Relaxed surfaces of NiCu13O8 (Cm)

Miller indices refer to the conventional cell with roughly a = 10.3 Å, b = 6.0 Å, c = 9.8 Å, beta = 110.4°. A slab's termination, or an adsorbate's site, needn't be the most stable one. Unless it was free, the lattice is the bulk crystal's, which may come from another functional.

A (001) slab (26 Cu, 2 Ni and 16 O atoms, net moment 5.7 μB), relaxed in r2SCAN with the first 22 atoms held:
44
Lattice="5.7949 0 0 -2.8975 5.1987 0 0 0 31.9641" pbc="T T F"
O 2.897 0.976 12.026
Cu 2.897 4.465 12.5
Cu 1.426 1.892 12.666
Cu 4.369 1.892 12.666
Cu 0 4.443 12.66
O 0 2.772 13.331
O 2.897 4.368 14.345
Cu 2.897 2.608 14.915
Cu 1.477 0.057 14.991
Cu 4.318 0.057 14.991
O 2.897 0.951 15.635
O 0 2.453 16.329
Ni 0 0.775 17.011
Cu -1.418 3.316 17.017
Cu 1.418 3.316 17.017
O 2.897 4.22 17.638
O 2.897 0.571 18.586
Cu 1.467 1.472 19.212
Cu 4.328 1.472 19.212
Cu 0 4.1 19.29
Cu 2.897 4.068 19.462
O 0 2.352 19.92
O 2.897 4.364 7.171
Cu 1.408 0.061 7.854
Cu 4.387 0.061 7.854
Ni 2.897 2.846 8.089
O 2.897 1.033 8.298
O 0 2.733 9.317
Cu 0 1.067 10.038
Cu -1.42 3.605 10.028
Cu 1.42 3.605 10.028
Cu 2.897 1.027 10.168
O 2.897 4.527 10.685
O 2.897 3.958 21.273
Cu 0 2.266 21.764
Cu 2.897 2.232 21.959
Cu -1.434 4.867 21.97
Cu 1.434 4.867 21.97
O 2.897 0.55 22.628
O 0 2.223 23.613
Cu 0 0.444 24.064
Cu -1.507 3.155 24.084
Cu 1.507 3.155 24.084
O 2.897 4.016 24.823
